Relaxed structures: Fm-3m Al(111) on P4/mbm Hf3Ge2(100)

15 cells of Al(111) on 4 of Hf3Ge2(100), with [31-4] along [01-2]; the film is strained by +0.8% and +0.8% in the plane and −0.5% along its normal. The learned potential PET-MAD placed the film on the substrate, for up to three pairs of terminations. DFT then relaxed up to 6 Å on each side of the interface, with the rest of the substrate held and the rest of the film rigid, and the same atoms of each slab alone.

The interface (Al90Ge32Hf48), relaxed in r2SCAN+rVV10:
170
Lattice="7.3683 7.0883 0 -7.3683 7.0883 0 0 0 40.32" pbc="T T F"
Ge 0 2.688 6.85
Ge -3.684 9.777 6.85
Ge 0 9.777 6.85
Ge 3.684 9.777 6.85
Hf -1.843 4.573 7.286
Hf 1.841 4.573 7.286
Hf -1.843 11.661 7.286
Hf 1.841 11.661 7.286
Hf -5.528 8.353 8.252
Hf -1.844 8.353 8.252
Hf 1.84 8.353 8.252
Hf 5.524 8.353 8.252
Ge -3.684 6.18 8.439
Ge 0 6.18 8.439
Ge 3.684 6.18 8.439
Ge 0 13.268 8.439
Hf -3.683 3.55 9.505
Hf 0.001 3.55 9.505
Hf 3.685 3.55 9.505
Hf 0.001 10.638 9.505
Ge 0 0.92 10.37
Ge -3.684 8.008 10.37
Ge 0 8.008 10.37
Ge 3.684 8.008 10.37
Hf -5.526 5.891 10.627
Hf -1.842 5.891 10.627
Hf 1.842 5.891 10.627
Hf 5.526 5.89 10.627
Hf -1.842 2.339 11.797
Hf 1.842 2.339 11.797
Hf -1.842 9.428 11.797
Hf 1.842 9.428 11.797
Ge -3.684 4.47 12.076
Ge 0 4.47 12.076
Ge 3.684 4.47 12.076
Ge 0 11.558 12.076
Hf 0 0 13.001
Hf -3.684 7.088 13.001
Hf 0 7.088 13.001
Hf 3.684 7.088 13.001
Ge 0 2.619 13.927
Ge -3.684 9.707 13.927
Ge 0 9.707 13.927
Ge 3.684 9.707 13.927
Hf -1.842 4.749 14.206
Hf 1.842 4.749 14.206
Hf -1.842 11.837 14.206
Hf 1.842 11.837 14.206
Hf -5.527 8.303 15.342
Hf -1.834 8.298 15.336
Hf 1.845 8.291 15.374
Hf 5.517 8.308 15.381
Ge -3.681 6.168 15.606
Ge -0.003 6.166 15.62
Ge 3.692 6.177 15.642
Ge -0.003 13.265 15.626
Hf -0.005 3.538 16.503
Hf 3.689 3.557 16.518
Hf 0.031 10.633 16.552
Hf 3.642 10.622 16.56
Ge -0.006 0.996 17.516
Ge -0.001 8.014 17.508
Ge -3.668 8.054 17.458
Ge 3.662 8.033 17.581
Hf -1.881 5.847 17.738
Hf 1.825 5.894 17.747
Hf -5.514 5.951 17.703
Hf 5.576 5.93 17.763
Hf -1.826 9.533 18.846
Hf 1.892 2.37 18.968
Ge -0.021 4.367 19.044
Hf -1.9 2.333 19.08
Ge 3.742 4.495 19.052
Hf 1.786 9.391 19.062
Ge -3.828 4.456 19.182
Ge 0.101 11.566 19.158
Hf -0.196 6.973 20.08
Hf -7.23 7.127 20.069
Hf -3.446 7.17 20.053
Hf 3.617 7.102 20.306
Al 1.881 4.903 20.656
Al -1.912 4.745 20.775
Al -1.75 12.116 20.923
Al -3.616 10.01 21.176
Al 0.125 2.82 21.336
Al 3.537 9.866 21.389
Al 0.869 10.903 21.605
Al -1.162 9.144 21.657
Al -5.243 8.115 21.958
Al 1.419 8.142 21.966
Al 5.659 8.093 21.951
Al -4.436 5.448 22.082
Al -2.044 6.777 22.429
Al 0.198 5.394 22.463
Al 0.202 13.362 22.603
Al 3.565 5.309 22.906
Al 3.579 8.032 23.672
Al -1.237 11.095 23.764
Al -3.739 9.671 23.986
Al -1.206 2.518 24.232
Al -3.656 3.755 24.204
Al 1.192 9.537 24.314
Al 1.282 3.917 24.381
Al -1.307 8.335 24.443
Al -1.361 5.291 24.547
Al 1.266 6.731 24.485
Al 5.854 6.733 24.498
Al -3.768 6.767 24.485
Al -6.196 8.176 24.451
Al 1.357 12.248 24.526
Al -0.481 1.058 26.727
Al 1.975 2.475 26.727
Al -0.481 3.893 26.727
Al -2.937 5.311 26.727
Al 1.975 5.311 26.727
Al -5.393 6.729 26.727
Al -0.481 6.729 26.727
Al 4.431 6.729 26.727
Al -2.937 8.146 26.727
Al 1.975 8.146 26.727
Al -0.481 9.564 26.727
Al 4.431 9.564 26.727
Al -2.937 10.982 26.727
Al 1.975 10.982 26.727
Al -0.481 12.399 26.727
Al 0.337 2.475 29.013
Al -2.119 3.893 29.013
Al 2.793 3.893 29.013
Al -4.575 5.311 29.013
Al 0.337 5.311 29.013
Al 5.25 5.311 29.013
Al -2.119 6.729 29.013
Al 2.793 6.729 29.013
Al -4.575 8.146 29.013
Al 0.337 8.146 29.013
Al 5.25 8.146 29.013
Al -2.119 9.564 29.013
Al 2.793 9.564 29.013
Al 0.337 10.982 29.013
Al 0.337 13.817 29.013
Al -1.298 2.474 31.295
Al -3.754 3.892 31.295
Al 1.158 3.892 31.295
Al -1.298 5.31 31.295
Al 3.614 5.31 31.295
Al -3.754 6.727 31.295
Al 1.158 6.727 31.295
Al 6.07 6.727 31.295
Al -6.211 8.145 31.295
Al -1.298 8.145 31.295
Al 3.614 8.145 31.295
Al -3.754 9.563 31.295
Al 1.158 9.563 31.295
Al -1.298 10.98 31.295
Al 1.158 12.398 31.295
Al -0.483 1.061 33.602
Al 1.973 2.478 33.602
Al -0.483 3.896 33.602
Al -2.939 5.314 33.602
Al 1.973 5.314 33.602
Al -5.395 6.732 33.602
Al -0.483 6.732 33.602
Al 4.429 6.731 33.602
Al -2.939 8.149 33.602
Al 1.973 8.149 33.602
Al -0.483 9.567 33.602
Al 4.429 9.567 33.602
Al -2.939 10.985 33.602
Al 1.973 10.985 33.602
Al -0.483 12.402 33.602

The strained slab of Fm-3m Al(111) alone (Al90), relaxed in r2SCAN+rVV10:
90
Lattice="7.3683 7.0883 0 -7.3683 7.0883 0 0 0 25.6" pbc="T T F"
Al 0.354 2.478 7.037
Al -2.102 3.895 7.037
Al 2.81 3.895 7.037
Al -4.558 5.313 7.037
Al 0.354 5.313 7.037
Al 5.266 5.313 7.037
Al -2.102 6.731 7.037
Al 2.81 6.731 7.037
Al -4.558 8.148 7.037
Al 0.354 8.148 7.037
Al 5.266 8.148 7.037
Al -2.102 9.566 7.037
Al 2.81 9.566 7.037
Al 0.354 10.984 7.037
Al 0.354 13.819 7.037
Al -1.276 2.479 9.378
Al -3.732 3.897 9.378
Al 1.18 3.897 9.378
Al -1.276 5.314 9.378
Al 3.636 5.314 9.378
Al -3.732 6.732 9.378
Al 1.18 6.732 9.378
Al 6.092 6.732 9.378
Al -6.188 8.15 9.378
Al -1.276 8.15 9.378
Al 3.636 8.15 9.378
Al -3.732 9.567 9.378
Al 1.18 9.567 9.378
Al -1.276 10.985 9.378
Al 1.18 12.402 9.378
Al -0.459 1.064 11.657
Al 1.997 2.482 11.657
Al -0.459 3.899 11.657
Al -2.915 5.317 11.657
Al 1.997 5.317 11.657
Al -5.371 6.735 11.657
Al -0.459 6.734 11.657
Al 4.453 6.734 11.657
Al -2.915 8.152 11.657
Al 1.997 8.152 11.657
Al -0.459 9.57 11.657
Al 4.453 9.57 11.657
Al -2.915 10.988 11.657
Al 1.997 10.988 11.657
Al -0.459 12.405 11.657
Al 0.36 2.482 13.943
Al -2.096 3.899 13.943
Al 2.816 3.899 13.943
Al -4.552 5.317 13.943
Al 0.36 5.317 13.943
Al 5.272 5.317 13.943
Al -2.096 6.735 13.943
Al 2.816 6.735 13.943
Al -4.552 8.152 13.943
Al 0.36 8.152 13.943
Al 5.272 8.152 13.943
Al -2.096 9.57 13.943
Al 2.816 9.57 13.943
Al 0.36 10.988 13.943
Al 0.36 13.823 13.943
Al -1.276 2.48 16.225
Al -3.732 3.898 16.225
Al 1.18 3.898 16.225
Al -1.276 5.316 16.225
Al 3.636 5.316 16.225
Al -3.732 6.733 16.225
Al 1.18 6.733 16.225
Al 6.092 6.733 16.225
Al -6.188 8.151 16.225
Al -1.276 8.151 16.225
Al 3.636 8.151 16.225
Al -3.732 9.569 16.225
Al 1.18 9.569 16.225
Al -1.276 10.986 16.225
Al 1.18 12.404 16.225
Al -0.461 1.067 18.532
Al 1.995 2.485 18.532
Al -0.461 3.902 18.532
Al -2.917 5.32 18.532
Al 1.995 5.32 18.532
Al -5.373 6.738 18.532
Al -0.461 6.738 18.532
Al 4.451 6.737 18.532
Al -2.917 8.155 18.532
Al 1.995 8.155 18.532
Al -0.461 9.573 18.532
Al 4.451 9.573 18.532
Al -2.917 10.991 18.532
Al 1.995 10.991 18.532
Al -0.461 12.408 18.532

The interface (Al90Ge32Hf48), relaxed in r2SCAN+rVV10:
170
Lattice="7.3683 7.0883 0 -7.3683 7.0883 0 0 0 40.32" pbc="T T F"
Hf -0.002 0.029 6.873
Hf -3.686 7.117 6.873
Hf -0.002 7.117 6.873
Hf 3.682 7.117 6.873
Ge -0.003 2.677 7.633
Ge -3.687 9.765 7.633
Ge -0.002 9.765 7.633
Ge 3.682 9.765 7.633
Hf -1.845 4.726 7.977
Hf 1.84 4.726 7.977
Hf -1.844 11.814 7.977
Hf 1.84 11.814 7.977
Hf -5.528 8.298 9.082
Hf -1.844 8.298 9.082
Hf 1.84 8.298 9.082
Hf 5.525 8.298 9.082
Ge -3.684 6.151 9.394
Ge 0 6.151 9.394
Ge 3.684 6.151 9.394
Ge 0 13.24 9.394
Hf -0.001 3.543 10.313
Hf 3.683 3.542 10.313
Hf -0.001 10.631 10.313
Hf 3.683 10.631 10.313
Ge 0.001 0.924 11.236
Ge -3.683 8.013 11.236
Ge 0.001 8.013 11.236
Ge 3.685 8.013 11.236
Hf -5.527 5.89 11.524
Hf -1.843 5.89 11.524
Hf 1.841 5.89 11.524
Hf 5.525 5.89 11.524
Hf -1.842 2.339 12.649
Hf 1.842 2.339 12.649
Hf -1.842 9.428 12.649
Hf 1.842 9.428 12.649
Ge -3.684 4.47 12.928
Ge 0 4.47 12.928
Ge 3.684 4.47 12.928
Ge 0 11.558 12.928
Hf 0 0 13.854
Hf -3.684 7.088 13.854
Hf 0 7.088 13.854
Hf 3.684 7.088 13.854
Ge 0 2.619 14.779
Ge -3.684 9.707 14.779
Ge 0 9.707 14.779
Ge 3.684 9.707 14.779
Hf -1.841 4.762 15.073
Hf 1.843 4.752 15.077
Hf -1.841 11.836 15.07
Hf 1.838 11.841 15.074
Hf -5.547 8.305 16.201
Hf -1.846 8.295 16.193
Hf 1.859 8.302 16.193
Hf 5.53 8.3 16.196
Ge -3.693 6.17 16.49
Ge 0.007 6.167 16.493
Ge 3.701 6.177 16.466
Ge -0.017 13.268 16.468
Hf -3.642 3.546 17.389
Hf -0.043 3.547 17.409
Hf -3.665 10.639 17.4
Hf -0.027 10.636 17.401
Ge 0.012 8.048 18.288
Ge 3.699 7.985 18.33
Ge -3.708 8.054 18.298
Ge -0.013 0.908 18.351
Hf -5.596 5.89 18.576
Hf 1.908 5.896 18.584
Hf 5.53 5.906 18.636
Hf -1.85 5.953 18.64
Hf 1.909 9.489 19.616
Hf -1.865 2.301 19.721
Hf 1.78 2.416 19.665
Hf -1.846 9.373 19.771
Ge -3.706 4.496 19.929
Ge 3.695 4.36 19.979
Ge 0.005 4.517 19.963
Ge -0.006 11.44 19.989
Al -4.061 7.141 20.745
Al 0.367 7.156 20.738
Al 5.585 6.935 21.729
Al -1.874 5.131 21.777
Al 3.062 8.198 21.894
Al 0.703 1.083 21.984
Al 2.793 5.555 21.986
Al -4.031 9.602 22.035
Al 0.42 9.606 22.032
Al -1.863 11.307 21.985
Al 0.78 12.632 22.046
Al -1.861 7.842 22.128
Al 0.686 3.768 22.213
Al 2.989 10.839 22.176
Al -1.848 2.465 22.438
Al 3.911 6.787 24.248
Al 3.906 3.973 24.28
Al -3.454 5.35 24.261
Al 1.451 5.347 24.323
Al -0.962 6.703 24.33
Al -5.874 6.785 24.341
Al 1.424 8.155 24.277
Al -1.014 9.62 24.326
Al 1.386 11.078 24.345
Al -1.022 12.478 24.299
Al -1.002 1.039 24.418
Al 1.459 2.44 24.41
Al -0.987 3.946 24.415
Al -3.45 8.164 24.351
Al 3.819 9.573 24.427
Al -0.196 2.504 26.64
Al -2.652 3.921 26.64
Al 2.261 3.921 26.64
Al -5.108 5.339 26.64
Al -0.196 5.339 26.64
Al 4.717 5.339 26.64
Al -2.652 6.757 26.64
Al 2.261 6.757 26.64
Al -5.108 8.174 26.64
Al -0.195 8.174 26.64
Al 4.717 8.174 26.64
Al -2.652 9.592 26.64
Al 2.261 9.592 26.64
Al -0.195 11.01 26.64
Al -0.196 13.845 26.64
Al 0.623 1.086 28.926
Al -1.833 2.504 28.926
Al 0.623 3.921 28.926
Al -1.833 5.339 28.926
Al 3.079 5.339 28.926
Al -4.289 6.757 28.926
Al 0.623 6.757 28.926
Al 5.535 6.757 28.926
Al -1.833 8.174 28.926
Al 3.079 8.174 28.926
Al -4.289 9.592 28.926
Al 0.623 9.592 28.926
Al -1.833 11.01 28.926
Al 3.079 11.01 28.926
Al 0.623 12.427 28.926
Al -1.013 1.085 31.208
Al 1.443 2.502 31.208
Al -1.013 3.92 31.208
Al 3.899 3.92 31.208
Al -3.469 5.338 31.208
Al 1.443 5.338 31.208
Al -5.925 6.756 31.208
Al -1.013 6.755 31.208
Al 3.899 6.755 31.208
Al -3.469 8.173 31.208
Al 1.443 8.173 31.208
Al -1.013 9.591 31.208
Al 3.899 9.591 31.208
Al 1.443 11.008 31.208
Al -1.013 12.426 31.208
Al -0.197 2.507 33.516
Al -2.654 3.925 33.516
Al 2.259 3.925 33.516
Al -5.11 5.342 33.516
Al -0.198 5.342 33.516
Al 4.715 5.342 33.516
Al -2.654 6.76 33.516
Al 2.259 6.76 33.516
Al -5.11 8.177 33.516
Al -0.197 8.177 33.516
Al 4.715 8.177 33.516
Al -2.654 9.595 33.516
Al 2.259 9.595 33.516
Al -0.198 11.013 33.516
Al -0.197 13.848 33.516
